Relaxed structures from a DFT study of Cr on Cu's site at the top of the slip by 1/2[1-10] on (110) in Cu (Fm-3m)

They can include metastable forms and reference structures, such as a clean host or a free molecule. Learned potentials proposed many of the starting structures, and made any amorphous part.

A guest at one site (CrCu135, net moment 4 μB), relaxed in r2SCAN with the slip held:
136
Lattice="5.0568 -7.1514 0 5.0568 7.1514 0 0 -1.7878 21.5596" pbc="T T T"
Cu 3.758 -5.363 0.715
Cr 6.321 -5.364 0.715
Cu 1.264 -1.773 0.714
Cu 3.793 -1.788 0.715
Cu 6.321 -1.802 0.715
Cu 8.849 -1.788 0.715
Cu 3.827 1.788 0.715
Cu 6.321 1.788 0.715
Cu 5.039 -7.175 2
Cu 2.522 -3.567 1.982
Cu 5.039 -3.553 2.002
Cu 7.603 -3.553 2.002
Cu 2.546 -0.023 2
Cu 5.063 -0.008 1.983
Cu 7.579 -0.008 1.983
Cu 5.063 3.584 1.982
Cu 3.796 -5.364 3.243
Cu 3.789 1.788 3.243
Cu 6.321 1.788 3.244
Cu 6.321 -5.364 3.286
Cu 1.264 -1.791 3.257
Cu 3.793 -1.788 3.266
Cu 6.321 -1.785 3.258
Cu 8.849 -1.788 3.266
Cu 5.058 -7.151 4.522
Cu 2.53 -3.578 4.51
Cu 5.058 -3.576 4.522
Cu 7.584 -3.576 4.522
Cu 2.527 0 4.522
Cu 5.056 0.003 4.511
Cu 7.586 0.003 4.511
Cu 5.056 3.573 4.51
Cu 3.794 -5.364 5.779
Cu 6.321 -5.363 5.803
Cu 1.264 -1.791 5.784
Cu 3.793 -1.788 5.785
Cu 6.321 -1.785 5.784
Cu 8.849 -1.788 5.785
Cu 3.791 1.788 5.779
Cu 6.321 1.788 5.776
Cu 5.056 -7.153 7.029
Cu 2.528 -3.578 7.024
Cu 5.056 -3.574 7.029
Cu 7.586 -3.574 7.029
Cu 2.529 -0.001 7.029
Cu 5.057 0.003 7.025
Cu 7.585 0.003 7.025
Cu 5.057 3.573 7.024
Cu 3.793 -5.364 8.335
Cu 6.321 -5.363 8.345
Cu 1.264 -1.789 8.336
Cu 3.793 -1.787 8.335
Cu 6.321 -1.787 8.336
Cu 8.849 -1.787 8.335
Cu 3.792 1.788 8.335
Cu 6.321 1.788 8.333
Cu 5.056 -7.152 9.489
Cu 2.529 -3.576 9.487
Cu 5.056 -3.575 9.49
Cu 7.586 -3.575 9.49
Cu 2.529 -0.001 9.489
Cu 5.056 0 9.488
Cu 7.585 0 9.488
Cu 5.056 3.575 9.487
Cu 5.057 -5.363 10.976
Cu 2.528 -1.789 10.975
Cu 5.058 -1.787 10.976
Cu 7.584 -1.787 10.976
Cu 2.528 1.788 10.976
Cu 5.057 1.788 10.974
Cu 7.585 1.788 10.974
Cu 5.057 5.362 10.975
Cu 3.793 -3.576 12.128
Cu 6.321 -3.575 12.129
Cu 1.264 0 12.124
Cu 3.792 0 12.128
Cu 6.321 0.001 12.131
Cu 8.85 0 12.128
Cu 3.792 3.576 12.128
Cu 6.321 3.575 12.128
Cu 5.057 -5.363 13.437
Cu 2.528 -1.789 13.436
Cu 5.056 -1.787 13.438
Cu 7.586 -1.787 13.438
Cu 2.528 1.788 13.437
Cu 5.056 1.788 13.437
Cu 7.586 1.788 13.437
Cu 5.057 5.363 13.436
Cu 3.793 -3.576 14.681
Cu 6.321 -3.574 14.681
Cu 1.264 0 14.673
Cu 3.792 0 14.681
Cu 6.321 0 14.683
Cu 8.85 0 14.681
Cu 3.793 3.575 14.681
Cu 6.321 3.574 14.68
Cu 5.056 -5.362 15.947
Cu 2.529 -1.789 15.946
Cu 2.529 1.789 15.947
Cu 5.057 1.785 15.95
Cu 7.585 1.785 15.95
Cu 5.056 5.362 15.946
Cu 5.057 -1.785 15.951
Cu 7.585 -1.785 15.951
Cu 3.793 -3.575 17.205
Cu 6.321 -3.573 17.207
Cu 1.264 0 17.188
Cu 3.791 0 17.211
Cu 6.321 0 17.214
Cu 8.85 0 17.211
Cu 3.793 3.576 17.205
Cu 6.321 3.572 17.206
Cu 5.058 -5.364 18.465
Cu 2.527 -1.788 18.464
Cu 5.055 -1.785 18.477
Cu 7.586 -1.785 18.477
Cu 2.527 1.788 18.465
Cu 5.056 1.785 18.475
Cu 7.586 1.785 18.475
Cu 5.058 5.364 18.464
Cu 3.793 -3.576 19.724
Cu 6.321 -3.572 19.733
Cu 1.264 0 19.705
Cu 3.789 0 19.747
Cu 6.321 0 19.746
Cu 8.853 0 19.747
Cu 3.792 3.576 19.724
Cu 6.321 3.572 19.732
Cu 5.039 -5.341 20.989
Cu 2.546 -1.811 20.988
Cu 5.063 -1.796 21.007
Cu 7.579 -1.796 21.007
Cu 2.546 1.811 20.989
Cu 5.063 1.796 21.006
Cu 7.579 1.796 21.006
Cu 5.039 5.341 20.988

A guest at one site (CrCu135, net moment 4.1 μB), relaxed in r2SCAN with the slip held:
136
Lattice="5.0568 -7.1514 0 5.0568 7.1514 0 0 -1.7878 21.5596" pbc="T T T"
Cu 3.793 -5.363 0.712
Cu 6.321 -5.363 0.712
Cu 1.264 -1.789 0.71
Cu 3.793 -1.787 0.711
Cu 6.321 -1.787 0.711
Cu 8.849 -1.789 0.71
Cu 3.792 1.788 0.709
Cu 6.321 1.788 0.709
Cu 5.057 -7.152 1.969
Cu 2.529 -3.576 1.972
Cu 5.057 -3.575 1.972
Cu 7.585 -3.576 1.972
Cu 2.528 0 1.972
Cu 5.057 0 1.972
Cu 7.586 0 1.972
Cu 5.057 3.575 1.97
Cu 3.792 -5.364 3.234
Cu 6.321 -5.364 3.234
Cu 1.265 -1.788 3.233
Cu 3.793 -1.787 3.235
Cu 6.321 -1.787 3.235
Cu 8.849 -1.788 3.233
Cu 3.793 1.787 3.233
Cu 6.321 1.787 3.233
Cu 5.057 -7.152 4.486
Cu 2.528 -3.575 4.492
Cu 5.057 -3.576 4.491
Cu 7.585 -3.575 4.492
Cu 2.53 0 4.492
Cu 5.057 0 4.495
Cu 7.583 0 4.492
Cu 5.057 3.576 4.489
Cu 3.793 -5.369 5.754
Cu 6.321 -5.369 5.754
Cu 1.264 -1.783 5.753
Cu 3.794 -1.79 5.76
Cu 6.32 -1.79 5.76
Cu 8.849 -1.783 5.753
Cu 3.794 1.79 5.759
Cu 6.32 1.79 5.759
Cu 5.057 -7.152 7.013
Cu 2.529 -3.576 6.999
Cu 5.057 -3.589 6.997
Cu 7.585 -3.576 6.999
Cu 2.532 0 7.003
Cu 5.057 0 7.008
Cu 7.581 0 7.003
Cu 5.057 3.589 6.995
Cu 3.772 -5.365 8.299
Cu 6.342 -5.365 8.299
Cu 1.285 -1.787 8.297
Cu 3.806 -1.81 8.308
Cu 6.308 -1.81 8.308
Cu 8.828 -1.787 8.297
Cu 3.806 1.81 8.308
Cu 6.308 1.81 8.308
Cu 2.528 -3.575 9.482
Cu 5.057 -3.612 9.463
Cu 7.585 -3.575 9.482
Cu 2.611 0 9.454
Cu 5.057 0 9.464
Cu 7.502 0 9.454
Cu 5.057 3.612 9.46
Cr 5.057 -7.152 9.622
Cu 5.057 -1.798 10.948
Cu 5.057 1.8 10.946
Cu 2.475 -1.775 10.965
Cu 7.639 -1.775 10.965
Cu 2.474 1.775 10.964
Cu 7.639 1.775 10.964
Cu 5.057 -5.264 11.095
Cu 5.057 5.262 11.096
Cu 3.787 0.001 12.108
Cu 6.326 0.001 12.108
Cu 3.773 -3.526 12.165
Cu 6.341 -3.526 12.165
Cu 1.244 -0.001 12.165
Cu 8.87 -0.001 12.165
Cu 3.771 3.525 12.165
Cu 6.342 3.525 12.165
Cu 2.517 -1.776 13.449
Cu 5.057 -1.767 13.438
Cu 7.596 -1.776 13.449
Cu 2.516 1.775 13.448
Cu 5.057 1.768 13.437
Cu 7.598 1.775 13.448
Cu 5.057 -5.346 13.496
Cu 5.057 5.346 13.496
Cu 3.791 -3.563 14.701
Cu 6.323 -3.563 14.701
Cu 1.26 0 14.715
Cu 3.788 0 14.687
Cu 6.325 0 14.687
Cu 8.854 0 14.715
Cu 3.79 3.563 14.701
Cu 6.323 3.563 14.701
Cu 5.057 -5.357 15.981
Cu 2.525 -1.787 15.964
Cu 5.057 -1.78 15.96
Cu 7.588 -1.787 15.964
Cu 2.525 1.787 15.964
Cu 5.057 1.78 15.959
Cu 7.589 1.787 15.964
Cu 5.057 5.356 15.98
Cu 3.792 -3.57 17.224
Cu 6.321 -3.57 17.224
Cu 1.263 0 17.232
Cu 3.79 0 17.219
Cu 6.323 0 17.219
Cu 8.85 0 17.232
Cu 3.792 3.57 17.224
Cu 6.322 3.57 17.224
Cu 5.057 -5.361 18.491
Cu 2.527 -1.788 18.486
Cu 5.057 -1.785 18.485
Cu 7.587 -1.788 18.486
Cu 2.527 1.788 18.486
Cu 5.057 1.785 18.483
Cu 7.587 1.788 18.486
Cu 5.057 5.361 18.49
Cu 3.793 -3.574 19.748
Cu 6.321 -3.574 19.748
Cu 3.792 0 19.745
Cu 6.322 0 19.745
Cu 3.793 3.574 19.748
Cu 6.321 3.574 19.748
Cu 1.263 0 19.751
Cu 8.85 0 19.751
Cu 5.057 -5.362 21.011
Cu 2.528 -1.788 21.009
Cu 5.057 -1.787 21.009
Cu 7.586 -1.788 21.009
Cu 2.528 1.788 21.009
Cu 5.057 1.787 21.007
Cu 7.586 1.788 21.009
Cu 5.057 5.362 21.009

A guest at one site (CrCu135, net moment 4 μB), relaxed in r2SCAN with the slip held:
136
Lattice="5.0568 -7.1514 0 5.0568 7.1514 0 0 -1.7878 21.5596" pbc="T T T"
Cu 3.793 -5.363 0.711
Cu 6.321 -5.363 0.704
Cu 1.264 -1.789 0.71
Cu 3.792 -1.788 0.71
Cu 6.321 -1.787 0.71
Cu 8.85 -1.788 0.71
Cu 3.792 1.788 0.711
Cu 6.321 1.788 0.711
Cu 5.056 -7.151 1.971
Cu 2.528 -3.577 1.973
Cu 5.057 -3.575 1.972
Cu 7.585 -3.575 1.972
Cu 2.529 0 1.971
Cu 5.057 0.001 1.974
Cu 7.585 0.001 1.974
Cu 5.057 3.574 1.973
Cu 3.793 -5.363 3.241
Cu 6.321 -5.363 3.224
Cu 1.264 -1.789 3.235
Cu 3.792 -1.788 3.233
Cu 6.321 -1.787 3.237
Cu 8.85 -1.788 3.233
Cu 3.792 1.788 3.241
Cu 6.321 1.788 3.239
Cu 5.058 -7.148 4.492
Cu 2.528 -3.578 4.496
Cu 5.058 -3.579 4.493
Cu 7.584 -3.579 4.493
Cu 2.528 0.003 4.492
Cu 5.056 0.003 4.498
Cu 7.586 0.003 4.498
Cu 5.057 3.573 4.496
Cu 3.793 -1.788 5.746
Cu 8.849 -1.788 5.746
Cu 3.794 -5.363 5.779
Cu 6.321 -5.364 5.753
Cu 1.264 -1.786 5.759
Cu 6.321 -1.79 5.76
Cu 3.791 1.788 5.779
Cu 6.321 1.788 5.767
Cu 5.042 -7.161 7.007
Cu 2.522 -3.57 7.009
Cu 5.042 -3.566 7.008
Cu 7.6 -3.566 7.008
Cu 2.543 -0.01 7.007
Cu 5.063 -0.006 7.01
Cu 7.579 -0.006 7.01
Cu 5.063 3.582 7.009
Cu 3.76 -5.363 8.347
Cu 1.264 -1.758 8.315
Cu 3.793 -1.788 8.293
Cu 6.321 -1.818 8.317
Cu 8.849 -1.788 8.293
Cu 3.825 1.788 8.347
Cu 6.321 1.788 8.317
Cr 6.321 -5.363 8.383
Cu 4.996 -7.199 9.518
Cu 2.503 -3.557 9.472
Cu 4.996 -3.528 9.52
Cu 7.646 -3.528 9.52
Cu 2.589 -0.048 9.518
Cu 5.082 -0.018 9.474
Cu 7.56 -0.018 9.474
Cu 5.082 3.594 9.472
Cu 5.068 -5.364 10.963
Cu 2.529 -1.816 11.014
Cu 5.058 -1.759 11.015
Cu 7.584 -1.759 11.015
Cu 2.517 1.787 10.963
Cu 5.046 1.788 10.958
Cu 7.596 1.788 10.958
Cu 5.056 5.335 11.014
Cu 3.802 -3.585 12.143
Cu 6.321 -3.573 12.129
Cu 1.264 -0.004 12.129
Cu 3.784 0.009 12.143
Cu 6.321 0.024 12.149
Cu 8.858 0.009 12.143
Cu 3.783 3.566 12.143
Cu 6.321 3.553 12.147
Cu 5.061 -5.364 13.443
Cu 2.524 1.788 13.443
Cu 5.052 1.788 13.444
Cu 7.59 1.788 13.444
Cu 2.527 -1.791 13.457
Cu 5.058 -1.785 13.457
Cu 7.583 -1.785 13.457
Cu 5.058 5.361 13.457
Cu 3.794 -3.577 14.693
Cu 6.321 -3.577 14.69
Cu 1.264 0.001 14.69
Cu 3.791 0.002 14.693
Cu 6.321 0.005 14.697
Cu 8.851 0.002 14.693
Cu 3.791 3.574 14.693
Cu 6.321 3.571 14.695
Cu 5.057 -5.364 15.96
Cu 2.528 -1.788 15.962
Cu 5.057 -1.787 15.962
Cu 7.585 -1.787 15.962
Cu 2.529 1.788 15.96
Cu 5.056 1.788 15.96
Cu 7.586 1.788 15.96
Cu 5.057 5.363 15.962
Cu 3.793 -3.576 17.219
Cu 6.321 -3.576 17.217
Cu 1.264 0 17.216
Cu 3.792 0 17.22
Cu 6.321 0 17.221
Cu 8.85 0 17.22
Cu 3.792 3.576 17.219
Cu 6.321 3.575 17.219
Cu 5.057 -5.363 18.483
Cu 2.528 -1.788 18.483
Cu 5.057 -1.788 18.484
Cu 7.585 -1.788 18.484
Cu 2.528 1.788 18.483
Cu 5.057 1.788 18.483
Cu 7.585 1.788 18.483
Cu 5.057 5.364 18.483
Cu 3.792 -3.576 19.745
Cu 6.321 -3.575 19.745
Cu 1.264 0 19.741
Cu 3.792 0 19.745
Cu 6.321 0 19.747
Cu 8.85 0 19.745
Cu 3.793 3.576 19.745
Cu 6.321 3.575 19.744
Cu 5.057 -5.363 21.008
Cu 2.528 -1.788 21.007
Cu 5.056 -1.788 21.008
Cu 7.586 -1.788 21.008
Cu 2.528 1.788 21.008
Cu 5.057 1.788 21.007
Cu 7.585 1.788 21.007
Cu 5.057 5.363 21.007

A guest at one site (CrCu135, net moment 4 μB), relaxed in r2SCAN with the slip held:
136
Lattice="5.0568 -7.1514 0 5.0568 7.1514 0 0 -1.7878 21.5596" pbc="T T T"
Cu 3.792 -5.362 0.705
Cu 6.321 -5.362 0.705
Cu 1.265 -1.789 0.704
Cu 3.792 -1.785 0.711
Cu 6.321 -1.785 0.711
Cu 8.849 -1.789 0.704
Cu 3.793 1.785 0.709
Cu 6.321 1.785 0.709
Cu 5.057 -7.151 1.949
Cu 2.528 -3.575 1.969
Cu 5.057 -3.573 1.97
Cu 7.585 -3.575 1.969
Cu 2.527 0 1.974
Cu 5.057 0 1.978
Cu 7.586 0 1.974
Cu 5.057 3.572 1.969
Cu 3.794 -5.364 3.226
Cu 6.32 -5.364 3.226
Cu 1.263 -1.787 3.226
Cu 3.791 -1.785 3.24
Cu 6.322 -1.785 3.24
Cu 8.85 -1.787 3.226
Cu 3.792 1.785 3.238
Cu 6.322 1.785 3.238
Cu 5.057 -7.151 4.463
Cu 2.528 -3.576 4.485
Cu 5.057 -3.574 4.492
Cu 7.585 -3.576 4.485
Cu 2.525 0 4.505
Cu 5.057 0 4.505
Cu 7.588 0 4.505
Cu 5.057 3.574 4.491
Cu 1.282 -1.81 5.749
Cu 8.831 -1.81 5.749
Cu 3.774 -5.341 5.751
Cu 6.34 -5.341 5.751
Cu 3.799 -1.799 5.771
Cu 6.314 -1.799 5.771
Cu 3.799 1.799 5.77
Cu 6.314 1.799 5.77
Cr 5.057 -7.151 7.03
Cu 2.528 -3.576 7.027
Cu 5.057 -3.595 7.022
Cu 7.585 -3.576 7.027
Cu 2.563 0 7.016
Cu 5.057 0 7.018
Cu 7.551 0 7.016
Cu 5.057 3.595 7.02
Cu 3.796 -1.796 8.33
Cu 6.317 -1.796 8.33
Cu 3.796 1.796 8.329
Cu 6.317 1.796 8.329
Cu 3.78 -5.347 8.36
Cu 6.333 -5.347 8.36
Cu 1.277 -1.805 8.358
Cu 8.837 -1.805 8.358
Cu 5.057 -7.152 9.549
Cu 2.528 -3.575 9.512
Cu 5.057 -3.567 9.494
Cu 7.586 -3.575 9.512
Cu 2.532 0 9.478
Cu 5.057 0 9.481
Cu 7.582 0 9.478
Cu 5.057 3.568 9.492
Cu 5.057 -5.345 10.992
Cu 2.527 -1.778 10.985
Cu 5.057 -1.781 10.983
Cu 7.587 -1.778 10.985
Cu 2.526 1.778 10.985
Cu 5.057 1.782 10.981
Cu 7.587 1.778 10.985
Cu 5.057 5.345 10.992
Cu 3.79 -3.57 12.138
Cu 6.323 -3.57 12.138
Cu 1.258 0 12.141
Cu 3.792 0 12.14
Cu 6.321 0 12.14
Cu 8.856 0 12.141
Cu 3.79 3.57 12.138
Cu 6.324 3.57 12.138
Cu 5.057 -5.361 13.45
Cu 2.527 -1.787 13.447
Cu 5.057 -1.787 13.447
Cu 7.587 -1.787 13.447
Cu 2.527 1.787 13.446
Cu 5.057 1.787 13.446
Cu 7.587 1.787 13.446
Cu 5.057 5.361 13.448
Cu 3.792 -3.574 14.691
Cu 6.321 -3.574 14.691
Cu 1.264 0 14.693
Cu 3.792 0 14.69
Cu 6.322 0 14.69
Cu 8.849 0 14.693
Cu 3.792 3.575 14.69
Cu 6.321 3.575 14.69
Cu 5.057 -5.363 15.958
Cu 2.528 -1.788 15.959
Cu 5.057 -1.788 15.959
Cu 7.586 -1.788 15.959
Cu 2.528 1.788 15.959
Cu 5.057 1.787 15.957
Cu 7.586 1.788 15.959
Cu 5.057 5.363 15.956
Cu 3.793 -3.575 17.217
Cu 6.321 -3.575 17.217
Cu 1.264 0.001 17.218
Cu 3.792 0 17.216
Cu 6.321 0 17.216
Cu 8.85 0.001 17.218
Cu 3.793 3.575 17.216
Cu 6.321 3.575 17.216
Cu 5.057 -5.362 18.48
Cu 2.528 -1.788 18.48
Cu 5.057 -1.788 18.482
Cu 7.586 -1.788 18.48
Cu 2.528 1.788 18.48
Cu 5.057 1.787 18.479
Cu 7.585 1.788 18.48
Cu 5.057 5.363 18.476
Cu 3.792 -3.575 19.744
Cu 6.322 -3.575 19.744
Cu 1.264 0.001 19.742
Cu 3.792 0 19.742
Cu 6.322 0 19.742
Cu 8.85 0.001 19.742
Cu 3.793 3.575 19.741
Cu 6.321 3.575 19.741
Cu 5.057 -5.361 21.005
Cu 2.527 -1.788 21.005
Cu 5.057 -1.788 21.007
Cu 7.586 -1.788 21.005
Cu 2.528 1.788 21.005
Cu 5.057 1.785 21.005
Cu 7.585 1.788 21.005
Cu 5.057 5.363 20.996

A guest at one site (CrCu135, net moment 4 μB), relaxed in r2SCAN with the slip held:
136
Lattice="5.0568 -7.1514 0 5.0568 7.1514 0 0 -1.7878 21.5596" pbc="T T T"
Cu 3.775 -5.386 0.736
Cu 6.339 -5.386 0.736
Cu 1.258 -1.78 0.717
Cu 3.775 -1.765 0.738
Cu 6.339 -1.765 0.738
Cu 8.856 -1.78 0.717
Cu 3.799 1.78 0.718
Cu 6.315 1.78 0.718
Cu 5.057 -7.154 1.991
Cu 2.532 -3.576 1.978
Cu 5.057 -3.576 2.021
Cu 7.582 -3.576 1.978
Cu 2.528 0 2.001
Cu 5.057 0.003 1.992
Cu 7.585 0 2.001
Cu 5.057 3.576 1.979
Cu 1.265 -1.791 3.249
Cu 8.848 -1.791 3.249
Cu 3.794 -5.363 3.262
Cu 6.32 -5.363 3.262
Cu 3.794 -1.788 3.262
Cu 6.32 -1.788 3.262
Cu 3.792 1.791 3.25
Cu 6.322 1.791 3.25
Cu 5.057 -7.154 4.514
Cu 2.529 -3.576 4.51
Cu 5.057 -3.576 4.533
Cu 7.584 -3.576 4.51
Cu 2.528 0 4.515
Cu 5.057 0.003 4.515
Cu 7.585 0 4.515
Cu 5.057 3.576 4.507
Cu 3.792 -5.365 5.784
Cu 6.321 -5.365 5.784
Cu 1.264 -1.79 5.779
Cu 3.792 -1.787 5.784
Cu 6.321 -1.787 5.784
Cu 8.849 -1.79 5.779
Cu 3.793 1.79 5.78
Cu 6.321 1.79 5.78
Cu 5.057 -7.153 7.025
Cu 2.529 -3.576 7.025
Cu 5.057 -3.575 7.033
Cu 7.584 -3.576 7.025
Cu 2.528 0 7.025
Cu 5.057 0.002 7.026
Cu 7.585 0 7.025
Cu 5.057 3.575 7.023
Cu 3.793 -5.364 8.334
Cu 6.32 -5.364 8.334
Cu 1.265 -1.789 8.332
Cu 3.793 -1.787 8.335
Cu 6.321 -1.787 8.335
Cu 8.849 -1.789 8.332
Cu 3.792 1.788 8.333
Cu 6.322 1.788 8.333
Cu 5.057 -7.154 9.486
Cu 2.528 -3.576 9.487
Cu 5.057 -3.574 9.491
Cu 7.585 -3.576 9.487
Cu 2.528 0 9.487
Cu 5.057 0.002 9.488
Cu 7.586 0 9.487
Cu 5.057 3.575 9.485
Cu 5.057 -5.365 10.969
Cu 2.529 -1.788 10.973
Cu 5.057 -1.786 10.974
Cu 7.585 -1.788 10.973
Cu 2.528 1.788 10.973
Cu 5.057 1.789 10.975
Cu 7.585 1.788 10.973
Cu 5.057 5.362 10.972
Cu 3.793 -3.575 12.126
Cu 6.32 -3.575 12.126
Cu 1.264 -0.001 12.125
Cu 3.792 0.001 12.128
Cu 6.321 0.001 12.128
Cu 8.85 -0.001 12.125
Cu 3.792 3.576 12.127
Cu 6.322 3.576 12.127
Cu 5.057 -5.364 13.427
Cu 2.529 -1.788 13.435
Cu 5.057 -1.786 13.435
Cu 7.585 -1.788 13.435
Cu 2.527 1.788 13.435
Cu 5.057 1.788 13.437
Cu 7.586 1.788 13.435
Cu 5.057 5.361 13.434
Cu 3.792 -3.574 14.677
Cu 6.321 -3.574 14.677
Cu 1.265 -0.001 14.676
Cu 3.792 0.002 14.682
Cu 6.321 0.002 14.682
Cu 8.849 -0.001 14.676
Cu 3.793 3.573 14.68
Cu 6.321 3.573 14.68
Cu 5.057 -5.364 15.927
Cu 2.528 -1.788 15.945
Cu 5.057 -1.785 15.946
Cu 7.585 -1.788 15.945
Cu 5.057 5.36 15.946
Cu 2.527 1.788 15.95
Cu 5.057 1.788 15.953
Cu 7.586 1.788 15.95
Cu 3.794 -3.576 17.198
Cu 6.32 -3.576 17.198
Cu 1.263 0 17.198
Cu 3.791 0.003 17.211
Cu 6.322 0.003 17.211
Cu 8.85 0 17.198
Cu 3.792 3.573 17.21
Cu 6.322 3.573 17.21
Cu 5.057 -5.363 18.439
Cu 2.528 -1.788 18.459
Cu 5.057 -1.785 18.469
Cu 7.585 -1.788 18.459
Cu 2.525 1.788 18.482
Cu 5.057 1.788 18.481
Cu 7.589 1.788 18.482
Cu 5.057 5.36 18.468
Cu 3.775 -3.553 19.724
Cu 6.339 -3.553 19.724
Cu 1.282 -0.023 19.723
Cu 3.799 -0.008 19.743
Cu 6.315 -0.008 19.743
Cu 8.832 -0.023 19.723
Cu 3.799 3.584 19.742
Cu 6.315 3.584 19.742
Cr 5.057 -5.364 21.01
Cu 2.528 -1.788 21.01
Cu 5.057 -1.802 21.011
Cu 7.585 -1.788 21.01
Cu 2.563 1.788 21.01
Cu 5.057 1.788 21.01
Cu 7.551 1.788 21.01
Cu 5.057 5.378 21.009
